Relaxed surfaces of BeCu4 (I4/mmm)

Miller indices refer to the conventional cell with roughly a = 2.6 Å, c = 16.4 Å. A slab's termination, or an adsorbate's site, needn't be the most stable one. Unless it was free, the lattice is the bulk crystal's, which may come from another functional.

A (001) slab (2 Be and 8 Cu atoms), relaxed in RPBE with the first 5 atoms held:
10
Lattice="2.6336 0 0 0 2.6336 0 0 0 28.8469" pbc="T T F"
Cu 0 0 5.87
Cu 1.317 1.317 7.608
Cu 0 0 9.43
Be 1.317 1.317 10.848
Cu 0 0 12.267
Cu 1.317 1.317 14.08
Cu 0 0 15.876
Cu 1.317 1.317 17.699
Be 0 0 19.183
Cu 1.317 1.317 20.558

A (001) slab with Cl added as an adsorbate (16 Be, 1 Cl and 64 Cu atoms), relaxed in RPBE with the first 40 atoms held:
81
Lattice="5.2672 5.2672 0 -5.2672 5.2672 0 0 0 28.8469" pbc="T T F"
Cu -1.317 1.317 5.789
Cu 1.317 1.317 5.789
Cu -3.95 3.95 5.789
Cu -1.317 3.95 5.789
Cu 1.317 3.95 5.789
Cu 3.95 3.95 5.789
Cu -1.317 6.584 5.789
Cu 1.317 6.584 5.789
Be 0 0 7.164
Be -2.634 2.634 7.164
Be 0 2.634 7.164
Be 2.634 2.634 7.164
Be -2.634 5.267 7.164
Be 0 5.267 7.164
Be 2.634 5.267 7.164
Be 0 7.901 7.164
Cu -1.317 1.317 8.648
Cu 1.317 1.317 8.648
Cu -3.95 3.95 8.648
Cu -1.317 3.95 8.648
Cu 1.317 3.95 8.648
Cu 3.95 3.95 8.648
Cu -1.317 6.584 8.648
Cu 1.317 6.584 8.648
Cu 0 0 10.471
Cu -2.634 2.634 10.471
Cu 0 2.634 10.471
Cu 2.634 2.634 10.471
Cu -2.634 5.267 10.471
Cu 0 5.267 10.471
Cu 2.634 5.267 10.471
Cu 0 7.901 10.471
Cu -1.317 1.317 12.267
Cu 1.317 1.317 12.267
Cu -3.95 3.95 12.267
Cu -1.317 3.95 12.267
Cu 1.317 3.95 12.267
Cu 3.95 3.95 12.267
Cu -1.317 6.584 12.267
Cu 1.317 6.584 12.267
Cu 0 0.004 14.067
Cu -2.634 2.636 14.079
Cu 0 2.63 14.067
Cu 2.634 2.636 14.079
Cu -2.633 5.265 14.079
Cu 0 5.268 14.087
Cu 2.633 5.265 14.079
Cu 0 7.9 14.087
Be -1.311 3.943 15.494
Be 1.311 3.943 15.494
Be -3.956 3.958 15.494
Be 3.956 3.958 15.494
Be -3.946 6.584 15.491
Be -1.326 6.584 15.497
Be 1.326 6.584 15.497
Be 3.946 6.584 15.491
Cu 0 0.012 16.912
Cu -2.633 2.642 16.911
Cu 0 2.621 16.912
Cu 2.633 2.642 16.911
Cu -2.634 5.258 16.911
Cu 0 5.262 16.902
Cu 2.634 5.258 16.911
Cu 0 7.906 16.902
Cu -1.302 1.317 18.749
Cu 1.302 1.317 18.749
Cu -1.295 3.918 18.745
Cu 1.295 3.918 18.745
Cu -3.972 3.983 18.745
Cu 3.972 3.983 18.745
Cu -1.325 6.584 18.699
Cu 1.325 6.584 18.699
Cu -2.583 5.259 20.45
Cu 2.583 5.259 20.45
Cu -2.583 7.909 20.45
Cu 2.583 7.909 20.45
Cu 0 5.297 20.45
Cu 0 7.871 20.45
Cu 0 2.701 20.611
Cu 0 10.467 20.611
Cl 0 1.317 22.469

A (001) slab with Cl added as an adsorbate (16 Be, 1 Cl and 64 Cu atoms), relaxed in RPBE with the first 40 atoms held:
81
Lattice="5.2672 5.2672 0 -5.2672 5.2672 0 0 0 28.8469" pbc="T T F"
Cu -1.317 1.317 5.789
Cu 1.317 1.317 5.789
Cu -3.95 3.95 5.789
Cu -1.317 3.95 5.789
Cu 1.317 3.95 5.789
Cu 3.95 3.95 5.789
Cu -1.317 6.584 5.789
Cu 1.317 6.584 5.789
Be 0 0 7.164
Be -2.634 2.634 7.164
Be 0 2.634 7.164
Be 2.634 2.634 7.164
Be -2.634 5.267 7.164
Be 0 5.267 7.164
Be 2.634 5.267 7.164
Be 0 7.901 7.164
Cu -1.317 1.317 8.648
Cu 1.317 1.317 8.648
Cu -3.95 3.95 8.648
Cu -1.317 3.95 8.648
Cu 1.317 3.95 8.648
Cu 3.95 3.95 8.648
Cu -1.317 6.584 8.648
Cu 1.317 6.584 8.648
Cu 0 0 10.471
Cu -2.634 2.634 10.471
Cu 0 2.634 10.471
Cu 2.634 2.634 10.471
Cu -2.634 5.267 10.471
Cu 0 5.267 10.471
Cu 2.634 5.267 10.471
Cu 0 7.901 10.471
Cu -1.317 1.317 12.267
Cu 1.317 1.317 12.267
Cu -3.95 3.95 12.267
Cu -1.317 3.95 12.267
Cu 1.317 3.95 12.267
Cu 3.95 3.95 12.267
Cu -1.317 6.584 12.267
Cu 1.317 6.584 12.267
Cu -0.001 0.001 14.071
Cu -2.632 2.632 14.071
Cu -0.001 2.632 14.071
Cu 2.633 2.634 14.082
Cu -2.634 5.266 14.082
Cu 0.001 5.266 14.082
Cu 2.635 5.268 14.071
Cu 0.001 7.901 14.082
Be -1.317 1.317 15.507
Be 1.31 1.317 15.497
Be -1.317 3.943 15.497
Be -3.95 3.95 15.493
Be 1.317 3.95 15.493
Be 3.95 3.957 15.497
Be -1.317 6.584 15.498
Be 1.324 6.584 15.497
Cu -2.64 2.64 16.923
Cu 0.006 2.64 16.923
Cu 2.629 2.638 16.913
Cu -5.261 5.261 16.923
Cu -2.638 5.263 16.913
Cu 0.004 5.263 16.913
Cu 2.627 5.261 16.923
Cu 0.004 7.905 16.913
Cu -1.317 1.317 18.707
Cu 1.294 1.317 18.743
Cu -1.317 3.928 18.743
Cu 3.95 3.973 18.743
Cu -1.317 6.584 18.701
Cu 1.339 6.584 18.743
Cu -3.95 3.95 18.778
Cu 1.317 3.95 18.778
Cu -2.661 2.661 20.535
Cu 0.028 2.661 20.535
Cu -5.239 5.239 20.535
Cu 2.606 5.239 20.535
Cu -2.614 5.286 20.459
Cu -0.019 5.286 20.459
Cu -2.614 7.881 20.459
Cu -0.019 7.881 20.459
Cl -1.317 1.317 22.242

A (001) slab with Cl added as an adsorbate (16 Be, 1 Cl and 64 Cu atoms), relaxed in RPBE with the first 40 atoms held:
81
Lattice="5.2672 5.2672 0 -5.2672 5.2672 0 0 0 28.8469" pbc="T T F"
Cu 0 0 5.87
Cu -2.634 2.634 5.87
Cu 0 2.634 5.87
Cu 2.634 2.634 5.87
Cu -2.634 5.267 5.87
Cu 0 5.267 5.87
Cu 2.634 5.267 5.87
Cu 0 7.901 5.87
Cu -1.317 1.317 7.608
Cu 1.317 1.317 7.608
Cu -3.95 3.95 7.608
Cu -1.317 3.95 7.608
Cu 1.317 3.95 7.608
Cu 3.95 3.95 7.608
Cu -1.317 6.584 7.608
Cu 1.317 6.584 7.608
Cu 0 0 9.43
Cu -2.634 2.634 9.43
Cu 0 2.634 9.43
Cu 2.634 2.634 9.43
Cu -2.634 5.267 9.43
Cu 0 5.267 9.43
Cu 2.634 5.267 9.43
Cu 0 7.901 9.43
Be -1.317 1.317 10.848
Be 1.317 1.317 10.848
Be -3.95 3.95 10.848
Be -1.317 3.95 10.848
Be 1.317 3.95 10.848
Be 3.95 3.95 10.848
Be -1.317 6.584 10.848
Be 1.317 6.584 10.848
Cu 0 0 12.267
Cu -2.634 2.634 12.267
Cu 0 2.634 12.267
Cu 2.634 2.634 12.267
Cu -2.634 5.267 12.267
Cu 0 5.267 12.267
Cu 2.634 5.267 12.267
Cu 0 7.901 12.267
Cu -1.315 1.316 14.079
Cu 1.317 1.324 14.078
Cu 1.317 3.944 14.078
Cu -3.95 3.952 14.08
Cu -1.315 3.951 14.079
Cu 3.949 3.951 14.079
Cu -1.318 6.583 14.079
Cu 1.317 6.582 14.08
Cu 0 0.004 15.873
Cu -2.632 2.634 15.874
Cu -0.012 2.634 15.882
Cu -2.633 5.271 15.873
Cu 0 5.263 15.873
Cu 2.634 5.263 15.873
Cu -2.621 7.901 15.882
Cu -0.001 7.901 15.874
Cu 1.317 1.33 17.688
Cu 1.317 3.938 17.688
Cu -3.95 3.958 17.695
Cu -1.33 3.962 17.711
Cu -1.303 6.572 17.711
Cu 1.317 6.576 17.695
Cu 3.937 6.572 17.711
Cu -1.303 9.229 17.711
Be 0.022 2.634 19.163
Be 2.611 2.634 19.163
Be 0.069 5.219 19.207
Be 2.564 5.219 19.207
Be -5.198 5.315 19.207
Be -2.703 5.315 19.207
Be 0.022 7.901 19.179
Be 2.612 7.901 19.179
Cu -1.352 3.961 20.514
Cu -1.281 6.573 20.514
Cu 3.915 6.573 20.514
Cu -1.281 9.228 20.514
Cu 1.317 6.602 20.586
Cu 1.317 9.2 20.586
Cu 1.317 3.973 20.727
Cu -3.95 6.561 20.727
Cl 1.317 2.634 22.65

A (001) slab with Cl added as an adsorbate (16 Be, 1 Cl and 64 Cu atoms), relaxed in RPBE with the first 40 atoms held:
81
Lattice="5.2672 5.2672 0 -5.2672 5.2672 0 0 0 28.8469" pbc="T T F"
Cu -1.317 1.317 5.789
Cu 1.317 1.317 5.789
Cu -3.95 3.95 5.789
Cu -1.317 3.95 5.789
Cu 1.317 3.95 5.789
Cu 3.95 3.95 5.789
Cu -1.317 6.584 5.789
Cu 1.317 6.584 5.789
Be 0 0 7.164
Be -2.634 2.634 7.164
Be 0 2.634 7.164
Be 2.634 2.634 7.164
Be -2.634 5.267 7.164
Be 0 5.267 7.164
Be 2.634 5.267 7.164
Be 0 7.901 7.164
Cu -1.317 1.317 8.648
Cu 1.317 1.317 8.648
Cu -3.95 3.95 8.648
Cu -1.317 3.95 8.648
Cu 1.317 3.95 8.648
Cu 3.95 3.95 8.648
Cu -1.317 6.584 8.648
Cu 1.317 6.584 8.648
Cu 0 0 10.471
Cu -2.634 2.634 10.471
Cu 0 2.634 10.471
Cu 2.634 2.634 10.471
Cu -2.634 5.267 10.471
Cu 0 5.267 10.471
Cu 2.634 5.267 10.471
Cu 0 7.901 10.471
Cu -1.317 1.317 12.267
Cu 1.317 1.317 12.267
Cu -3.95 3.95 12.267
Cu -1.317 3.95 12.267
Cu 1.317 3.95 12.267
Cu 3.95 3.95 12.267
Cu -1.317 6.584 12.267
Cu 1.317 6.584 12.267
Cu 0 0 14.061
Cu -2.634 2.634 14.083
Cu 0 2.633 14.075
Cu 2.634 2.634 14.083
Cu -2.635 5.267 14.075
Cu 0 5.267 14.084
Cu 2.635 5.267 14.075
Cu 0 7.902 14.075
Be -1.31 1.31 15.496
Be 1.31 1.31 15.496
Be -1.318 3.949 15.492
Be 1.318 3.949 15.492
Be -3.957 3.957 15.496
Be 3.957 3.957 15.496
Be -1.318 6.585 15.492
Be 1.318 6.585 15.492
Cu 0 0 16.913
Cu -2.634 2.634 16.906
Cu 0 2.634 16.906
Cu 2.634 2.634 16.906
Cu -2.633 5.267 16.906
Cu 0 5.267 16.907
Cu 2.633 5.267 16.906
Cu 0 7.9 16.906
Cu -1.3 1.3 18.738
Cu 1.3 1.3 18.738
Cu -1.321 3.946 18.727
Cu 1.321 3.946 18.727
Cu -3.967 3.967 18.738
Cu 3.967 3.967 18.738
Cu -1.321 6.588 18.727
Cu 1.321 6.588 18.727
Cu -2.634 2.634 20.447
Cu 2.634 2.634 20.447
Cu 0 2.663 20.481
Cu -2.604 5.267 20.481
Cu 0 5.267 20.466
Cu 2.604 5.267 20.481
Cu 0 7.872 20.481
Cu 0 0 20.594
Cl 0 0 22.781

A (001) slab with OH added as an adsorbate (16 Be, 64 Cu, 1 H and 1 O atoms), relaxed in RPBE with the first 40 atoms held:
82
Lattice="5.2672 5.2672 0 -5.2672 5.2672 0 0 0 28.8469" pbc="T T F"
Cu -1.317 1.317 5.789
Cu 1.317 1.317 5.789
Cu -3.95 3.95 5.789
Cu -1.317 3.95 5.789
Cu 1.317 3.95 5.789
Cu 3.95 3.95 5.789
Cu -1.317 6.584 5.789
Cu 1.317 6.584 5.789
Be 0 0 7.164
Be -2.634 2.634 7.164
Be 0 2.634 7.164
Be 2.634 2.634 7.164
Be -2.634 5.267 7.164
Be 0 5.267 7.164
Be 2.634 5.267 7.164
Be 0 7.901 7.164
Cu -1.317 1.317 8.648
Cu 1.317 1.317 8.648
Cu -3.95 3.95 8.648
Cu -1.317 3.95 8.648
Cu 1.317 3.95 8.648
Cu 3.95 3.95 8.648
Cu -1.317 6.584 8.648
Cu 1.317 6.584 8.648
Cu 0 0 10.471
Cu -2.634 2.634 10.471
Cu 0 2.634 10.471
Cu 2.634 2.634 10.471
Cu -2.634 5.267 10.471
Cu 0 5.267 10.471
Cu 2.634 5.267 10.471
Cu 0 7.901 10.471
Cu -1.317 1.317 12.267
Cu 1.317 1.317 12.267
Cu -3.95 3.95 12.267
Cu -1.317 3.95 12.267
Cu 1.317 3.95 12.267
Cu 3.95 3.95 12.267
Cu -1.317 6.584 12.267
Cu 1.317 6.584 12.267
Cu 0.003 2.634 14.075
Cu 2.631 2.633 14.075
Cu -2.632 5.267 14.082
Cu -0.001 5.267 14.082
Cu 2.637 5.267 14.067
Cu 5.264 5.267 14.067
Cu 0.003 7.9 14.075
Cu 2.631 7.901 14.075
Be -1.317 1.324 15.486
Be 1.312 1.312 15.491
Be -1.317 3.941 15.493
Be 1.323 3.954 15.491
Be -1.317 6.594 15.495
Be 1.321 6.579 15.491
Be -1.317 9.207 15.485
Be 1.31 9.221 15.491
Cu 0.008 2.632 16.908
Cu 2.624 2.634 16.912
Cu -2.64 5.266 16.897
Cu 0.006 5.266 16.897
Cu 2.649 5.267 16.905
Cu 5.252 5.267 16.905
Cu 0.01 7.901 16.912
Cu 2.625 7.899 16.908
Cu 1.276 1.29 18.739
Cu -1.317 3.943 18.692
Cu 1.351 3.975 18.735
Cu 3.95 3.966 18.743
Cu -1.317 6.586 18.688
Cu 1.357 6.557 18.739
Cu 3.95 6.572 18.745
Cu 1.282 9.242 18.735
Cu -2.646 2.692 20.439
Cu 0.013 2.692 20.439
Cu -2.609 5.268 20.442
Cu -0.025 5.268 20.442
Cu -2.641 7.844 20.433
Cu 0.008 7.844 20.433
Cu -5.197 5.25 20.622
Cu 2.563 5.25 20.622
O 3.95 5.359 22.047
H 3.95 4.571 22.617

A (001) slab with OH added as an adsorbate (16 Be, 64 Cu, 1 H and 1 O atoms), relaxed in RPBE with the first 40 atoms held:
82
Lattice="5.2672 5.2672 0 -5.2672 5.2672 0 0 0 28.8469" pbc="T T F"
Cu -1.317 1.317 5.789
Cu 1.317 1.317 5.789
Cu -3.95 3.95 5.789
Cu -1.317 3.95 5.789
Cu 1.317 3.95 5.789
Cu 3.95 3.95 5.789
Cu -1.317 6.584 5.789
Cu 1.317 6.584 5.789
Be 0 0 7.164
Be -2.634 2.634 7.164
Be 0 2.634 7.164
Be 2.634 2.634 7.164
Be -2.634 5.267 7.164
Be 0 5.267 7.164
Be 2.634 5.267 7.164
Be 0 7.901 7.164
Cu -1.317 1.317 8.648
Cu 1.317 1.317 8.648
Cu -3.95 3.95 8.648
Cu -1.317 3.95 8.648
Cu 1.317 3.95 8.648
Cu 3.95 3.95 8.648
Cu -1.317 6.584 8.648
Cu 1.317 6.584 8.648
Cu 0 0 10.471
Cu -2.634 2.634 10.471
Cu 0 2.634 10.471
Cu 2.634 2.634 10.471
Cu -2.634 5.267 10.471
Cu 0 5.267 10.471
Cu 2.634 5.267 10.471
Cu 0 7.901 10.471
Cu -1.317 1.317 12.267
Cu 1.317 1.317 12.267
Cu -3.95 3.95 12.267
Cu -1.317 3.95 12.267
Cu 1.317 3.95 12.267
Cu 3.95 3.95 12.267
Cu -1.317 6.584 12.267
Cu 1.317 6.584 12.267
Cu -0.003 0.003 14.074
Cu -2.631 2.631 14.074
Cu -0.003 2.631 14.074
Cu 2.634 2.634 14.079
Cu -2.634 5.267 14.079
Cu 0 5.267 14.079
Cu 2.636 5.27 14.074
Cu 0 7.901 14.079
Be -1.317 1.317 15.51
Be 1.316 1.317 15.492
Be -1.317 3.949 15.492
Be -3.95 3.95 15.485
Be 1.317 3.95 15.485
Be 3.95 3.952 15.492
Be -1.317 6.584 15.496
Be 1.318 6.584 15.492
Cu -2.644 2.644 16.908
Cu 0.01 2.644 16.908
Cu 2.629 2.638 16.91
Cu -5.257 5.257 16.908
Cu -2.638 5.263 16.91
Cu 0.004 5.263 16.91
Cu 2.623 5.257 16.908
Cu 0.004 7.905 16.91
Cu -1.317 1.317 18.658
Cu 1.29 1.317 18.736
Cu -1.317 3.924 18.736
Cu 3.95 3.977 18.736
Cu -1.317 6.584 18.698
Cu 1.343 6.584 18.736
Cu -3.95 3.95 18.773
Cu 1.317 3.95 18.773
Cu -2.661 2.661 20.527
Cu 0.028 2.661 20.527
Cu -5.239 5.239 20.527
Cu 2.606 5.239 20.527
Cu -2.616 5.284 20.455
Cu -0.017 5.284 20.455
Cu -2.616 7.883 20.455
Cu -0.017 7.883 20.455
O -1.317 1.317 21.696
H -1.317 1.317 22.672

A (001) slab with OH added as an adsorbate (16 Be, 64 Cu, 1 H and 1 O atoms), relaxed in RPBE with the first 40 atoms held:
82
Lattice="5.2672 5.2672 0 -5.2672 5.2672 0 0 0 28.8469" pbc="T T F"
Cu 0 0 5.87
Cu -2.634 2.634 5.87
Cu 0 2.634 5.87
Cu 2.634 2.634 5.87
Cu -2.634 5.267 5.87
Cu 0 5.267 5.87
Cu 2.634 5.267 5.87
Cu 0 7.901 5.87
Cu -1.317 1.317 7.608
Cu 1.317 1.317 7.608
Cu -3.95 3.95 7.608
Cu -1.317 3.95 7.608
Cu 1.317 3.95 7.608
Cu 3.95 3.95 7.608
Cu -1.317 6.584 7.608
Cu 1.317 6.584 7.608
Cu 0 0 9.43
Cu -2.634 2.634 9.43
Cu 0 2.634 9.43
Cu 2.634 2.634 9.43
Cu -2.634 5.267 9.43
Cu 0 5.267 9.43
Cu 2.634 5.267 9.43
Cu 0 7.901 9.43
Be -1.317 1.317 10.848
Be 1.317 1.317 10.848
Be -3.95 3.95 10.848
Be -1.317 3.95 10.848
Be 1.317 3.95 10.848
Be 3.95 3.95 10.848
Be -1.317 6.584 10.848
Be 1.317 6.584 10.848
Cu 0 0 12.267
Cu -2.634 2.634 12.267
Cu 0 2.634 12.267
Cu 2.634 2.634 12.267
Cu -2.634 5.267 12.267
Cu 0 5.267 12.267
Cu 2.634 5.267 12.267
Cu 0 7.901 12.267
Cu -1.311 1.317 14.076
Cu 1.311 1.317 14.076
Cu -1.318 3.95 14.073
Cu 1.318 3.95 14.073
Cu -3.95 3.951 14.072
Cu 3.95 3.951 14.072
Cu -1.318 6.584 14.077
Cu 1.318 6.584 14.077
Cu -2.631 2.636 15.865
Cu 0 2.649 15.872
Cu 2.631 2.636 15.865
Cu -2.637 5.265 15.866
Cu 0 5.266 15.87
Cu 2.637 5.265 15.866
Cu 0 7.904 15.871
Cu 0 10.517 15.872
Cu -1.3 1.316 17.667
Cu 1.3 1.316 17.667
Cu -3.937 3.936 17.714
Cu 3.937 3.936 17.714
Cu -1.33 3.965 17.707
Cu 1.33 3.965 17.707
Cu -1.328 6.585 17.684
Cu 1.328 6.585 17.684
Be 0 0.033 19.15
Be 0 2.612 19.151
Be 0 5.3 19.168
Be -2.689 5.355 19.199
Be 2.689 5.355 19.199
Be -2.702 7.809 19.202
Be 2.702 7.809 19.202
Be 0 7.862 19.168
Cu -1.329 3.99 20.492
Cu 1.329 3.99 20.492
Cu -1.33 9.176 20.479
Cu 1.33 9.176 20.479
Cu -1.301 6.584 20.58
Cu 1.301 6.584 20.58
Cu -3.933 6.576 20.746
Cu 3.933 6.576 20.746
O 0 1.369 22.244
H 0 0.528 22.732
